Relaxed surfaces of MgCdTeSe (R3m)

Miller indices refer to the conventional cell with roughly a = 4.5 Å, c = 21.9 Å. A slab's termination, or an adsorbate's site, needn't be the most stable one. Unless it was free, the lattice is the bulk crystal's, which may come from another functional.

A (11-20) slab (7 Cd, 7 Mg, 7 Se and 7 Te atoms), relaxed in r2SCAN+rVV10:
28
Lattice="7.636 0 0 2.5453 7.2186 0 0 0 27.6059" pbc="T T F"
Te 2.455 4.386 6.72
Se 5.098 0.637 7.341
Cd 4.745 3.172 7.585
Mg 9.906 6.888 7.872
Cd 1.393 3.403 9.12
Te 6.44 4.453 9.336
Mg 3.868 0.022 9.476
Se 1.352 0.749 9.524
Te 2.578 4.461 11.489
Cd 5.16 3.376 11.575
Mg 0.06 0.056 11.683
Se 5.162 0.721 11.651
Mg 3.879 0.05 13.803
Se 1.362 0.765 13.803
Cd 1.364 3.434 13.803
Te 6.41 4.474 13.803
Mg 0.06 0.056 15.923
Se 5.162 0.721 15.955
Cd 5.16 3.376 16.031
Te 2.578 4.461 16.117
Mg 3.868 0.022 18.13
Se 1.352 0.749 18.082
Te 6.44 4.453 18.27
Cd 1.393 3.403 18.486
Mg 9.906 6.888 19.733
Cd 4.745 3.172 20.021
Se 5.098 0.637 20.265
Te 2.455 4.386 20.886

A (01-18) slab (7 Cd, 7 Mg, 7 Se and 7 Te atoms), relaxed in r2SCAN+rVV10 with the first 12 atoms held:
28
Lattice="4.4086 0 0 0 12.4807 0 0 0 27.8704" pbc="T T F"
Cd 0 12.346 11.607
Se 2.204 7.699 11.654
Te 2.204 1.545 11.776
Mg 0 6.276 11.847
Cd 2.204 9.231 13.815
Se 0 4.585 13.862
Te 0 10.911 13.984
Mg 2.204 3.162 14.056
Cd 0 6.117 16.023
Se 2.204 1.47 16.07
Te 2.204 7.797 16.192
Mg 0 0.047 16.264
Te 2.204 8.224 6.986
Se 2.204 1.219 7.333
Cd 0 6.786 7.73
Mg 0 0.145 7.938
Cd 2.204 2.948 9.299
Te 0 4.69 9.51
Mg 2.204 9.302 9.554
Se 0 10.68 9.582
Se 0 10.853 18.222
Cd 2.204 2.826 18.414
Te 0 4.576 18.396
Mg 2.204 9.48 18.44
Mg 0 6.857 19.948
Cd 0 0.161 20.098
Se 2.204 7.981 20.477
Te 2.204 1.53 20.929
